Relaxed point defects in ZnSnB2O6 (R-3)

Each is one defect in a periodic cell, named by the atoms that it adds and removes. Nearby atoms may have rearranged, and its site needn't be the most stable one. Unless it was free, the lattice is the bulk crystal's, which may come from another functional.

O in place of one Zn atom (B16O49Sn8Zn7, charge -1, atomic moments summing to 0.9 μB), loosely relaxed in r2SCAN:
80
Lattice="-4.7269 -8.1872 0 -9.4538 0 0 -4.7269 -2.7291 -9.9584" pbc="T T T"
Zn -16.481 -6.8 -9.929
Zn -11.837 -6.788 -9.935
Zn -9.456 -2.759 -9.942
B -16.535 -9.556 -8.652
O -13.241 -9.526 -8.708
O -15.815 -8.372 -8.722
O -13.518 -6.681 -8.719
O -8.788 -6.685 -8.662
O -10.833 -5.457 -8.669
B -9.457 -5.48 -8.669
O -6.106 -5.454 -8.686
B -14.17 -5.448 -8.672
O -8.752 -4.299 -8.671
O -11.126 -2.574 -8.696
B -11.864 -9.582 -8.619
O -11.165 -8.362 -8.631
O -13.486 -4.304 -8.575
O -8.416 -9.539 -8.478
O -6.479 -2.55 -8.517
Sn -14.196 -8.182 -7.487
Sn -11.845 -4.085 -7.486
Sn -7.084 -4.108 -7.461
Sn -9.452 -8.207 -7.425
O -14.87 -9.718 -6.277
O -12.53 -8.019 -6.273
O -15.169 -6.83 -6.27
O -10.189 -3.913 -6.257
B -9.474 -2.735 -6.252
O -10.119 -9.721 -6.169
O -7.79 -8 -6.201
O -10.45 -6.855 -6.238
B -11.828 -6.833 -6.248
B -7.092 -6.822 -6.238
O -12.487 -5.633 -6.226
O -7.771 -5.622 -6.239
O -5.457 -3.921 -6.178
O -12.814 -2.789 -6.176
O -8.106 -2.777 -6.209
B -4.736 -2.747 -6.202
Zn -14.172 -5.467 -4.99
Zn -9.49 -5.424 -5.016
Zn -11.811 -1.408 -5.004
Zn -7.122 -1.408 -5
B -14.186 -8.208 -3.763
O -10.865 -8.221 -3.766
B -9.503 -8.24 -3.768
O -6.117 -8.173 -3.793
O -13.466 -7.03 -3.77
O -8.83 -7.031 -3.809
O -8.803 -1.227 -3.776
O -11.15 -5.319 -3.723
O -6.444 -5.335 -3.714
B -11.823 -4.113 -3.701
O -8.473 -4.093 -3.699
B -7.098 -4.12 -3.691
O -3.748 -4.102 -3.666
O -11.113 -2.943 -3.725
O -6.384 -2.946 -3.667
O -4.054 -1.218 -3.687
Sn -7.221 -6.897 -2.62
Sn -11.8 -6.852 -2.511
Sn -9.441 -2.714 -2.483
Sn -4.725 -2.743 -2.452
O -5.289 -6.667 -1.709
O -12.453 -8.355 -1.391
O -10.454 -1.393 -1.395
O -7.743 -8.339 -1.274
O -10.102 -6.668 -1.326
B -9.41 -5.481 -1.293
O -8.021 -5.515 -1.308
O -12.684 -5.438 -1.266
O -10.073 -4.279 -1.279
O -7.776 -2.553 -1.266
B -2.333 -1.373 -1.293
B -7.087 -1.347 -1.288
O -5.364 -4.264 -1.191
O -3.078 -2.545 -1.238
O -5.694 -1.403 -1.243
B -4.592 -5.398 -1.147
O -5.177 -6.582 -0.318

O in place of one Zn atom (B16O49Sn8Zn7, charge -3, atomic moments summing to 0.9 μB), loosely relaxed in r2SCAN:
80
Lattice="-4.7269 -8.1872 0 -9.4538 0 0 -4.7269 -2.7291 -9.9584" pbc="T T T"
Zn -14.193 -10.894 -9.943
Zn -16.51 -6.817 -9.884
Zn -11.794 -6.837 -9.939
B -11.709 -9.63 -8.92
O -13.193 -9.56 -8.78
B -16.553 -9.557 -8.657
O -15.8 -8.39 -8.698
O -11.101 -8.299 -8.676
O -13.514 -6.691 -8.731
B -14.161 -5.46 -8.655
O -10.796 -5.441 -8.658
O -6.095 -5.44 -8.667
O -8.717 -4.281 -8.656
O -11.137 -2.578 -8.685
O -8.432 -9.529 -8.564
O -8.751 -6.662 -8.617
B -9.42 -5.465 -8.649
O -13.47 -4.319 -8.551
O -6.377 -2.461 -8.169
Sn -14.11 -8.255 -7.533
Sn -9.481 -8.255 -7.461
Sn -11.822 -4.095 -7.473
Sn -7.053 -4.088 -7.412
O -14.85 -9.736 -6.26
O -12.469 -8.049 -6.302
O -15.134 -6.881 -6.312
B -7.056 -6.855 -6.262
O -7.783 -8.014 -6.226
O -10.413 -6.863 -6.211
B -11.792 -6.849 -6.245
O -12.463 -5.656 -6.238
O -7.725 -5.643 -6.237
O -10.17 -3.943 -6.232
O -12.772 -2.785 -6.184
B -9.463 -2.759 -6.198
B -4.697 -2.743 -6.152
O -10.033 -9.696 -6.054
O -5.412 -3.92 -6.108
O -8.106 -2.804 -6.113
Zn -16.528 -9.535 -4.967
Zn -4.743 -5.496 -4.958
Zn -7.065 -1.373 -4.991
Zn -9.418 -5.491 -4.948
O -13.346 -7.073 -3.951
B -14.144 -8.189 -3.798
O -6.066 -8.134 -3.777
O -6.477 -5.285 -3.777
O -8.78 -1.224 -3.755
O -10.784 -8.161 -3.701
B -9.413 -8.19 -3.697
O -8.688 -7.023 -3.699
O -11.146 -5.299 -3.713
B -11.821 -4.096 -3.706
B -7.121 -4.089 -3.714
O -3.746 -4.093 -3.663
O -8.5 -4.044 -3.715
O -11.116 -2.922 -3.739
O -6.416 -2.899 -3.65
O -4.039 -1.228 -3.702
Sn -11.851 -6.827 -2.49
Sn -9.453 -2.695 -2.463
Sn -4.747 -2.711 -2.458
Sn -7.014 -6.838 -2.399
O -5.097 -6.49 -1.9
O -7.932 -8.494 -1.429
O -12.475 -8.356 -1.391
O -8.098 -5.364 -1.405
B -4.589 -5.379 -1.403
O -10.521 -1.383 -1.412
O -10.136 -6.616 -1.313
B -9.46 -5.418 -1.323
O -10.148 -4.226 -1.279
B -2.404 -1.436 -1.339
B -7.104 -1.339 -1.271
O -12.67 -5.392 -1.229
O -5.345 -4.227 -1.212
O -3.096 -2.626 -1.244
O -7.799 -2.537 -1.237
O -5.716 -1.395 -1.216
O -6.612 -7.15 -0.334

O in place of one B atom (B15O49Sn8Zn8, charge +1), loosely relaxed in r2SCAN:
80
Lattice="-4.7269 -8.1872 0 -9.4538 0 0 -4.7269 -2.7291 -9.9584" pbc="T T T"
B -9.453 -5.461 -8.772
O -8.795 -4.256 -8.752
B -16.531 -9.563 -8.68
O -13.189 -9.522 -8.683
B -11.815 -9.532 -8.68
O -8.456 -9.548 -8.663
O -15.831 -8.38 -8.685
O -11.098 -8.356 -8.691
O -13.519 -6.662 -8.684
O -8.737 -6.633 -8.748
B -14.195 -5.464 -8.681
O -10.825 -5.491 -8.749
O -6.119 -5.432 -8.687
O -13.49 -4.277 -8.667
O -11.141 -2.585 -8.688
O -6.412 -2.55 -8.664
Sn -14.177 -8.187 -7.457
Sn -9.407 -8.129 -7.54
Sn -11.786 -4.168 -7.542
Sn -7.169 -4.079 -7.542
O -4.725 -2.736 -6.678
O -7.774 -7.975 -6.267
B -11.798 -6.858 -6.253
O -10.416 -6.873 -6.265
B -7.064 -6.791 -6.254
O -12.47 -5.65 -6.27
O -7.744 -5.585 -6.266
O -10.198 -3.912 -6.264
B -9.491 -2.723 -6.254
O -8.111 -2.747 -6.269
O -14.897 -9.709 -6.234
O -10.056 -9.681 -6.182
O -12.5 -8.044 -6.231
O -15.14 -6.803 -6.234
O -5.49 -3.856 -6.184
O -12.833 -2.83 -6.184
Zn -9.446 -5.455 -4.957
Zn -7.077 -9.472 -4.894
Zn -14.111 -5.498 -4.898
Zn -7.149 -1.393 -4.897
B -14.174 -8.185 -3.692
O -10.823 -8.171 -3.72
B -9.446 -8.183 -3.713
O -6.094 -8.145 -3.695
O -13.453 -7.017 -3.699
O -8.741 -6.999 -3.715
O -11.136 -5.301 -3.714
O -6.412 -5.293 -3.725
B -11.811 -4.098 -3.714
O -8.469 -4.076 -3.714
B -7.091 -4.093 -3.715
O -3.734 -4.09 -3.704
O -11.112 -2.911 -3.725
O -6.396 -2.905 -3.709
O -8.797 -1.209 -3.699
O -4.037 -1.193 -3.706
Sn -11.8 -6.825 -2.48
Sn -7.088 -6.806 -2.479
Sn -9.459 -2.738 -2.483
Sn -4.726 -2.731 -2.504
O -12.487 -8.35 -1.269
O -7.756 -8.341 -1.268
O -10.148 -6.642 -1.267
O -5.427 -6.64 -1.268
O -12.795 -5.485 -1.266
B -9.45 -5.457 -1.268
O -8.074 -5.47 -1.268
B -4.718 -5.458 -1.275
O -10.128 -4.26 -1.27
O -5.393 -4.258 -1.286
O -7.801 -2.548 -1.267
O -3.066 -2.545 -1.285
O -10.439 -1.385 -1.273
B -7.09 -1.368 -1.277
O -5.714 -1.385 -1.287
B -2.364 -1.362 -1.277
Zn -14.186 -8.191 -0.025
Zn -9.457 -8.165 -0.038
Zn -11.787 -4.099 -0.038
Zn -7.105 -4.108 -0.037

O in place of one B atom (B15O49Sn8Zn8, charge -1), loosely relaxed in r2SCAN:
80
Lattice="-4.7269 -8.1872 0 -9.4538 0 0 -4.7269 -2.7291 -9.9584" pbc="T T T"
Zn -9.443 -2.737 -9.953
Zn -4.728 -2.722 -9.927
O -11.118 -8.357 -8.761
O -6.109 -5.444 -8.769
B -16.543 -9.547 -8.706
O -13.191 -9.533 -8.692
B -11.811 -9.544 -8.698
O -8.462 -9.533 -8.686
O -15.834 -8.367 -8.714
O -13.507 -6.656 -8.704
O -8.786 -6.664 -8.723
B -14.189 -5.457 -8.716
B -9.44 -5.452 -8.715
O -10.819 -5.421 -8.741
O -13.479 -4.274 -8.718
O -8.726 -4.277 -8.696
O -11.138 -2.563 -8.734
O -6.406 -2.554 -8.671
Sn -14.178 -8.186 -7.482
Sn -9.477 -8.17 -7.481
Sn -11.815 -4.093 -7.512
Sn -7.052 -4.113 -7.461
O -14.835 -9.717 -6.262
O -7.798 -8.047 -6.273
O -12.542 -7.949 -6.266
O -15.19 -6.907 -6.251
B -7.109 -6.861 -6.266
B -11.828 -6.772 -6.279
O -10.459 -6.734 -6.314
O -7.808 -5.676 -6.286
O -12.509 -5.578 -6.272
O -10.141 -3.912 -6.283
O -8.063 -2.753 -6.263
B -9.437 -2.732 -6.27
O -5.525 -4.293 -6.224
O -12.609 -2.762 -6.172
O -4.634 -2.733 -6.193
O -10.235 -9.341 -6.118
Zn -11.805 -9.553 -5.002
Zn -7.091 -9.52 -4.955
Zn -14.175 -5.493 -4.955
Zn -9.456 -5.462 -5.019
B -14.171 -8.189 -3.715
O -10.831 -8.159 -3.671
B -9.458 -8.186 -3.721
O -6.094 -8.171 -3.703
O -13.472 -7.003 -3.71
O -8.745 -7.003 -3.731
O -11.136 -5.297 -3.719
O -6.428 -5.309 -3.672
B -11.809 -4.092 -3.714
O -8.472 -4.08 -3.73
B -7.092 -4.104 -3.719
O -3.726 -4.089 -3.682
O -11.101 -2.91 -3.703
O -6.399 -2.919 -3.702
O -8.77 -1.202 -3.726
O -4.037 -1.187 -3.677
Sn -11.807 -6.819 -2.489
Sn -7.102 -6.833 -2.489
Sn -9.445 -2.729 -2.501
Sn -4.728 -2.726 -2.52
O -12.492 -8.351 -1.278
O -7.753 -8.347 -1.254
O -10.152 -6.642 -1.266
O -5.426 -6.647 -1.278
O -12.801 -5.485 -1.266
B -9.452 -5.458 -1.272
O -8.078 -5.477 -1.275
B -4.727 -5.462 -1.275
O -10.125 -4.258 -1.287
O -5.391 -4.257 -1.282
O -7.794 -2.548 -1.278
O -3.071 -2.545 -1.281
O -10.436 -1.38 -1.29
B -7.087 -1.363 -1.278
O -5.712 -1.389 -1.278
B -2.359 -1.369 -1.274
Zn -11.818 -4.09 -0.015
Zn -7.09 -4.095 -0.018

O in place of one B atom (B15O49Sn8Zn8, charge -2, atomic moments summing to 0.9 μB), loosely relaxed in r2SCAN:
80
Lattice="-4.7269 -8.1872 0 -9.4538 0 0 -4.7269 -2.7291 -9.9584" pbc="T T T"
Zn -4.758 -2.736 -9.939
O -11.146 -8.376 -8.773
O -11.132 -2.547 -8.766
B -11.842 -9.558 -8.694
B -16.559 -9.541 -8.737
O -13.226 -9.511 -8.723
O -8.473 -9.544 -8.706
O -15.858 -8.348 -8.739
O -8.823 -6.721 -8.737
O -13.542 -6.632 -8.715
O -10.829 -5.452 -8.724
B -9.443 -5.493 -8.71
B -14.199 -5.426 -8.676
O -8.739 -4.313 -8.703
O -13.488 -4.246 -8.676
O -6.47 -2.595 -8.692
O -6.118 -5.379 -8.629
Sn -14.219 -8.163 -7.485
Sn -11.787 -4.087 -7.538
Sn -9.529 -8.231 -7.439
Sn -7.134 -4.061 -7.351
O -7.973 -5.77 -6.445
O -8.171 -2.602 -6.368
O -14.943 -9.67 -6.281
O -10.364 -9.573 -6.341
O -7.829 -8.087 -6.257
O -12.61 -7.921 -6.269
B -7.182 -6.875 -6.32
O -15.255 -6.833 -6.301
B -11.894 -6.756 -6.265
O -10.525 -6.751 -6.28
O -12.571 -5.541 -6.272
O -10.154 -3.888 -6.305
B -9.518 -2.669 -6.298
O -12.528 -2.707 -6.218
O -4.377 -3.097 -5.986
O -6.316 -4.178 -5.526
Zn -9.443 -5.45 -5.024
Zn -4.764 -5.374 -5
Zn -6.971 -1.401 -4.993
Zn -7.081 -9.501 -4.905
B -6.903 -4.102 -4.147
O -8.379 -4.077 -3.942
O -8.721 -1.197 -3.762
B -14.125 -8.184 -3.731
B -9.405 -8.173 -3.698
O -6.047 -8.166 -3.703
O -10.777 -8.142 -3.68
O -13.43 -6.997 -3.723
O -8.692 -6.996 -3.719
O -11.092 -5.299 -3.717
B -11.755 -4.088 -3.69
O -11.036 -2.915 -3.701
O -4.006 -1.185 -3.67
O -6.287 -5.298 -3.558
O -3.666 -4.088 -3.64
O -6.405 -2.832 -3.593
Sn -9.3 -2.796 -2.59
Sn -11.79 -6.821 -2.502
Sn -7.034 -6.786 -2.498
Sn -4.73 -2.746 -2.513
O -12.468 -8.357 -1.296
O -7.683 -8.351 -1.29
O -10.131 -6.642 -1.274
O -12.76 -5.488 -1.262
B -9.435 -5.458 -1.281
O -8.064 -5.472 -1.277
O -10.094 -4.251 -1.316
O -3.041 -2.54 -1.278
O -10.372 -1.432 -1.32
B -7.056 -1.362 -1.264
B -2.291 -1.381 -1.306
O -5.385 -6.65 -1.238
B -4.686 -5.462 -1.243
O -5.337 -4.254 -1.217
O -7.769 -2.545 -1.227
O -5.68 -1.382 -1.247
Zn -7.074 -4.115 -0.029
Zn -2.367 -4.055 -0.005
Zn -4.671 -0.022 -0.014

O in place of one Sn atom (B16O49Sn7Zn8, charge +2, atomic moments summing to 3.5 μB), loosely relaxed in r2SCAN:
80
Lattice="-4.7269 -8.1872 0 -9.4538 0 0 -4.7269 -2.7291 -9.9584" pbc="T T T"
Zn -14.189 -10.891 -9.892
Zn -11.857 -6.834 -9.885
Zn -7.081 -6.844 -9.88
Zn -4.733 -2.738 -9.883
B -11.829 -9.562 -8.692
B -16.564 -9.541 -8.693
O -13.209 -9.543 -8.705
O -8.484 -9.515 -8.699
O -15.849 -8.361 -8.717
O -11.134 -8.379 -8.662
O -13.514 -6.658 -8.712
O -8.79 -6.656 -8.673
B -9.461 -5.454 -8.688
B -14.178 -5.446 -8.695
O -10.839 -5.432 -8.673
O -6.096 -5.431 -8.67
O -13.462 -4.272 -8.704
O -8.759 -4.268 -8.672
O -6.433 -2.577 -8.7
O -11.157 -2.547 -8.662
Sn -14.187 -8.193 -7.499
Sn -9.478 -8.177 -7.462
Sn -11.808 -4.077 -7.457
Sn -7.095 -4.088 -7.459
O -14.848 -9.7 -6.25
O -12.539 -7.978 -6.272
O -7.807 -7.994 -6.283
O -15.183 -6.86 -6.283
B -11.822 -6.802 -6.256
B -7.107 -6.817 -6.267
O -12.497 -5.604 -6.265
O -5.432 -3.921 -6.251
O -10.144 -9.718 -6.243
O -10.449 -6.836 -6.223
O -7.756 -5.604 -6.224
O -10.157 -3.89 -6.197
O -12.811 -2.743 -6.242
B -9.442 -2.712 -6.229
O -8.067 -2.729 -6.239
B -4.735 -2.733 -6.243
Zn -16.509 -9.521 -5.059
Zn -11.839 -9.471 -5.068
Zn -14.201 -5.564 -5.095
Zn -9.445 -5.418 -5.026
O -8.671 -9.193 -3.883
B -9.486 -8.111 -3.756
O -3.882 -4.114 -3.796
B -14.174 -8.204 -3.724
O -10.846 -8.187 -3.699
O -6.1 -8.189 -3.715
O -13.477 -7.02 -3.733
O -8.802 -6.907 -3.694
O -6.334 -5.383 -3.659
O -11.273 -5.224 -3.713
B -11.884 -4.004 -3.669
O -8.281 -3.98 -3.699
O -6.073 -3.018 -3.718
O -8.76 -1.219 -3.736
B -6.94 -4.185 -3.634
O -11.195 -2.846 -3.637
O -4.761 -3.05 -3.169
Sn -7.1 -6.88 -2.474
Sn -11.844 -6.803 -2.504
Sn -9.427 -2.723 -2.508
O -7.802 -8.381 -1.266
O -12.52 -8.34 -1.277
O -10.184 -6.641 -1.275
B -9.454 -5.469 -1.286
O -8.077 -5.509 -1.271
O -12.827 -5.444 -1.289
O -10.114 -4.256 -1.306
O -7.764 -2.56 -1.28
O -10.433 -1.385 -1.277
O -5.43 -6.706 -1.25
B -4.732 -5.517 -1.211
B -7.128 -1.357 -1.22
B -2.356 -1.351 -1.222
O -5.507 -4.4 -1.097
O -2.959 -2.569 -1.09
O -5.769 -1.288 -1.1

O in place of one Sn atom (B16O49Sn7Zn8, charge -2), loosely relaxed in r2SCAN:
80
Lattice="-4.7269 -8.1872 0 -9.4538 0 0 -4.7269 -2.7291 -9.9584" pbc="T T T"
B -16.569 -9.55 -8.679
O -13.219 -9.571 -8.741
B -11.837 -9.589 -8.701
O -8.493 -9.522 -8.693
O -15.859 -8.364 -8.718
O -13.469 -6.669 -8.706
B -14.153 -5.468 -8.675
O -13.454 -4.281 -8.708
O -6.436 -2.604 -8.719
O -11.158 -8.406 -8.629
O -8.777 -6.655 -8.575
O -10.851 -5.491 -8.583
B -9.475 -5.47 -8.641
O -6.058 -5.478 -8.593
O -8.811 -4.273 -8.57
O -11.166 -2.546 -8.615
Sn -14.171 -8.199 -7.536
Sn -9.502 -8.193 -7.466
Sn -11.83 -4.101 -7.462
Sn -7.097 -4.121 -7.485
O -14.85 -9.714 -6.285
O -10.14 -9.734 -6.281
O -7.818 -8.022 -6.265
O -15.188 -6.889 -6.276
B -7.111 -6.844 -6.259
O -5.405 -3.938 -6.307
O -8.112 -2.758 -6.336
B -9.47 -2.747 -6.277
B -4.732 -2.74 -6.256
O -12.554 -8.019 -6.248
O -10.483 -6.862 -6.162
B -11.863 -6.828 -6.213
O -12.538 -5.626 -6.221
O -7.758 -5.632 -6.206
O -10.209 -3.905 -6.182
O -12.807 -2.755 -6.236
Zn -16.451 -9.521 -5.042
Zn -9.484 -5.471 -4.951
Zn -4.863 -5.475 -5.01
Zn -7.116 -1.408 -4.975
O -6.543 -2.964 -4.042
O -3.974 -1.274 -3.88
B -14.183 -8.161 -3.75
O -6.101 -8.128 -3.778
O -13.47 -6.975 -3.768
B -7.148 -4.092 -3.802
B -9.485 -8.28 -3.67
O -8.753 -7.119 -3.715
O -6.451 -5.32 -3.729
O -11.32 -5.208 -3.703
O -8.56 -4.172 -3.673
O -3.791 -3.752 -3.714
O -11.075 -2.82 -3.656
O -8.796 -1.174 -3.75
O -10.838 -8.24 -3.641
B -11.81 -3.943 -3.637
O -4.228 -2.594 -3.034
Sn -11.859 -6.829 -2.459
Sn -7.066 -6.83 -2.469
Sn -9.386 -2.697 -2.463
O -7.731 -8.363 -1.313
O -12.521 -8.345 -1.299
O -5.402 -6.683 -1.309
O -10.165 -6.613 -1.335
O -12.811 -5.468 -1.297
O -8.078 -5.498 -1.278
B -9.449 -5.443 -1.303
O -10.099 -4.236 -1.283
O -7.752 -2.532 -1.284
O -10.362 -1.322 -1.312
B -4.763 -5.427 -1.22
B -2.309 -1.396 -1.168
B -7.012 -1.339 -1.22
O -5.406 -4.306 -1.043
O -5.72 -1.326 -1.043
O -2.935 -2.495 -0.861
Zn -14.166 -8.181 -0.05
Zn -7.028 -4.047 -0.095
Zn -4.675 -0.084 -0.079
Zn -2.418 -4.107 -0.036

O in place of one Sn atom (B16O49Sn7Zn8, charge -4), loosely relaxed in r2SCAN:
80
Lattice="-4.7269 -8.1872 0 -9.4538 0 0 -4.7269 -2.7291 -9.9584" pbc="T T T"
Zn -11.88 -6.745 -9.954
O -13.445 -4.27 -8.75
B -16.556 -9.517 -8.69
O -13.216 -9.519 -8.704
B -11.836 -9.541 -8.679
O -8.482 -9.481 -8.729
O -15.85 -8.331 -8.692
O -13.512 -6.652 -8.684
B -14.176 -5.435 -8.689
O -6.441 -2.559 -8.736
O -11.151 -8.365 -8.59
O -10.826 -5.45 -8.559
B -9.453 -5.436 -8.626
O -6.082 -5.425 -8.644
O -8.781 -4.238 -8.616
O -11.157 -2.516 -8.634
O -8.732 -6.604 -8.519
Sn -14.194 -8.19 -7.459
Sn -11.829 -4.07 -7.464
Sn -7.094 -4.071 -7.479
Sn -9.449 -8.173 -7.447
O -5.383 -3.917 -6.387
O -12.814 -2.674 -6.358
O -10.163 -9.721 -6.326
O -7.772 -7.971 -6.278
O -15.16 -6.813 -6.263
B -7.086 -6.791 -6.255
O -12.496 -5.65 -6.327
B -9.482 -2.716 -6.254
O -8.122 -2.718 -6.335
B -4.732 -2.714 -6.288
O -14.887 -9.7 -6.234
O -12.536 -8.017 -6.226
O -10.448 -6.87 -6.181
B -11.825 -6.834 -6.245
O -7.759 -5.586 -6.239
O -10.194 -3.895 -6.201
Zn -9.452 -5.473 -4.905
Zn -4.756 -5.381 -4.916
Zn -7.012 -1.36 -4.886
Zn -2.415 -1.426 -4.873
O -13.085 -4.091 -4.095
O -6.456 -2.993 -4.098
O -4.057 -1.152 -3.954
O -6.516 -5.375 -3.886
B -7.111 -4.091 -3.858
B -11.821 -4.107 -3.795
B -14.162 -8.18 -3.726
O -10.823 -8.159 -3.671
B -9.418 -8.221 -3.746
O -6.078 -8.152 -3.744
O -13.452 -7.006 -3.719
O -8.773 -6.968 -3.653
O -11.074 -5.301 -3.657
O -8.509 -4.121 -3.667
O -11.075 -2.918 -3.685
O -8.782 -1.202 -3.742
Sn -11.79 -6.818 -2.476
Sn -7.073 -6.805 -2.515
Sn -9.435 -2.723 -2.488
O -5.31 -4.284 -2.076
O -12.525 -8.342 -1.311
O -7.716 -8.326 -1.302
O -5.433 -6.617 -1.307
O -12.76 -5.501 -1.273
B -4.721 -5.38 -1.349
O -7.783 -2.544 -1.291
O -10.387 -1.328 -1.32
O -10.136 -6.614 -1.231
O -8.043 -5.47 -1.24
B -9.421 -5.444 -1.245
O -10.074 -4.238 -1.221
B -2.345 -1.389 -1.225
B -7.041 -1.348 -1.209
O -2.993 -2.502 -1.016
O -5.755 -1.357 -1.002
O -5.275 -4.236 -0.576
Zn -4.731 -8.134 -0.096
Zn -2.431 -4.068 -0.087
Zn -4.673 -0.072 -0.106

O in place of one Sn atom (B16O49Sn7Zn8, charge +1, atomic moments summing to 2.7 μB), loosely relaxed in r2SCAN:
80
Lattice="-4.7269 -8.1872 0 -9.4538 0 0 -4.7269 -2.7291 -9.9584" pbc="T T T"
Zn -11.837 -6.82 -9.917
Zn -7.106 -6.812 -9.933
Zn -9.454 -2.736 -9.933
Zn -4.739 -2.747 -9.922
B -11.832 -9.565 -8.69
B -16.567 -9.533 -8.698
O -13.212 -9.548 -8.711
O -8.489 -9.517 -8.704
O -11.144 -8.379 -8.655
O -15.859 -8.349 -8.727
O -13.508 -6.656 -8.717
B -14.175 -5.446 -8.69
B -9.461 -5.45 -8.662
O -6.091 -5.435 -8.655
O -13.464 -4.267 -8.702
O -6.432 -2.578 -8.695
O -11.154 -2.536 -8.657
O -8.784 -6.647 -8.644
O -10.839 -5.438 -8.64
O -8.773 -4.258 -8.628
Sn -14.194 -8.189 -7.518
Sn -9.475 -8.18 -7.463
Sn -11.813 -4.068 -7.456
Sn -7.094 -4.091 -7.456
O -14.845 -9.694 -6.256
O -12.551 -7.976 -6.279
O -7.805 -7.994 -6.284
O -15.183 -6.862 -6.282
B -11.828 -6.802 -6.259
B -7.108 -6.817 -6.264
O -12.499 -5.602 -6.263
O -10.147 -9.719 -6.248
O -10.455 -6.842 -6.216
O -7.749 -5.6 -6.207
O -10.163 -3.883 -6.182
O -5.433 -3.918 -6.246
O -12.812 -2.739 -6.246
B -9.442 -2.709 -6.225
O -8.066 -2.724 -6.234
B -4.735 -2.73 -6.247
Zn -16.514 -9.523 -5.05
Zn -11.839 -9.462 -5.066
Zn -14.202 -5.569 -5.081
Zn -9.448 -5.42 -5.013
O -8.675 -9.206 -3.889
B -9.48 -8.122 -3.758
O -3.877 -4.106 -3.811
B -14.174 -8.205 -3.728
O -10.845 -8.186 -3.704
O -6.097 -8.184 -3.723
O -13.467 -7.026 -3.736
O -8.795 -6.914 -3.694
O -6.336 -5.385 -3.652
O -11.274 -5.231 -3.712
B -11.88 -4.007 -3.667
O -8.282 -3.975 -3.696
O -6.082 -3.013 -3.732
O -8.764 -1.221 -3.738
B -6.944 -4.188 -3.63
O -11.186 -2.853 -3.643
O -4.774 -3.037 -3.186
Sn -7.095 -6.893 -2.467
Sn -11.84 -6.811 -2.491
Sn -9.43 -2.715 -2.495
O -12.512 -8.357 -1.28
O -7.794 -8.385 -1.262
O -5.43 -6.693 -1.253
O -10.172 -6.643 -1.288
O -12.823 -5.458 -1.285
B -9.448 -5.468 -1.295
O -8.072 -5.502 -1.284
O -10.112 -4.261 -1.321
O -7.758 -2.563 -1.279
O -10.441 -1.382 -1.274
B -4.735 -5.492 -1.204
B -7.087 -1.369 -1.217
B -2.385 -1.394 -1.219
O -5.479 -4.369 -1.066
O -3.007 -2.579 -1.088
O -5.741 -1.306 -1.095

O in place of one Sn atom (B16O49Sn7Zn8, charge -1, atomic moments summing to 0.9 μB), loosely relaxed in r2SCAN:
80
Lattice="-4.7269 -8.1872 0 -9.4538 0 0 -4.7269 -2.7291 -9.9584" pbc="T T T"
B -16.566 -9.555 -8.673
O -13.213 -9.568 -8.743
B -11.831 -9.585 -8.702
O -8.49 -9.527 -8.68
O -15.855 -8.371 -8.712
O -13.478 -6.671 -8.709
B -14.162 -5.472 -8.697
B -9.465 -5.473 -8.659
O -6.079 -5.473 -8.659
O -13.465 -4.286 -8.7
O -6.428 -2.598 -8.718
O -11.156 -8.397 -8.632
O -8.77 -6.664 -8.606
O -10.838 -5.485 -8.588
O -8.771 -4.288 -8.639
O -11.163 -2.554 -8.619
Sn -14.169 -8.204 -7.528
Sn -9.498 -8.194 -7.459
Sn -11.833 -4.108 -7.462
Sn -7.087 -4.123 -7.492
O -14.841 -9.718 -6.283
O -10.134 -9.736 -6.26
O -7.819 -8.023 -6.257
O -15.189 -6.884 -6.29
B -7.112 -6.845 -6.263
O -5.41 -3.944 -6.295
B -9.466 -2.753 -6.28
O -8.105 -2.766 -6.337
O -12.551 -8.022 -6.243
O -10.478 -6.863 -6.162
B -11.858 -6.833 -6.206
O -12.534 -5.631 -6.214
O -7.764 -5.634 -6.223
O -10.196 -3.917 -6.198
O -12.805 -2.765 -6.222
B -4.73 -2.745 -6.245
Zn -16.449 -9.522 -5.057
Zn -9.492 -5.474 -4.957
Zn -4.847 -5.499 -5.023
Zn -7.121 -1.393 -4.996
O -6.555 -2.942 -3.999
O -6.107 -8.13 -3.763
O -13.479 -6.972 -3.757
B -7.143 -4.099 -3.801
O -3.968 -1.283 -3.811
B -14.188 -8.16 -3.742
O -8.753 -7.134 -3.71
O -6.436 -5.309 -3.735
O -11.338 -5.186 -3.685
O -8.55 -4.175 -3.679
O -3.799 -3.728 -3.666
O -11.067 -2.799 -3.656
O -8.797 -1.172 -3.74
B -9.502 -8.277 -3.648
O -10.85 -8.238 -3.635
B -11.812 -3.917 -3.61
O -4.312 -2.577 -3.026
Sn -11.861 -6.822 -2.462
Sn -7.074 -6.815 -2.484
Sn -9.369 -2.699 -2.468
O -7.748 -8.375 -1.321
O -12.519 -8.35 -1.291
O -5.41 -6.68 -1.299
O -10.168 -6.61 -1.325
O -12.813 -5.472 -1.268
O -8.079 -5.493 -1.279
B -9.452 -5.441 -1.3
O -10.102 -4.229 -1.278
O -7.747 -2.534 -1.279
O -10.375 -1.336 -1.28
B -4.759 -5.431 -1.206
B -2.312 -1.365 -1.225
B -7.009 -1.342 -1.218
O -5.402 -4.296 -1.061
O -2.899 -2.558 -1.059
O -5.706 -1.318 -1.061
Zn -7.033 -4.052 -0.074
Zn -14.151 -8.173 -0.022
Zn -2.399 -4.127 -0.007
Zn -4.719 -0.045 -0.034
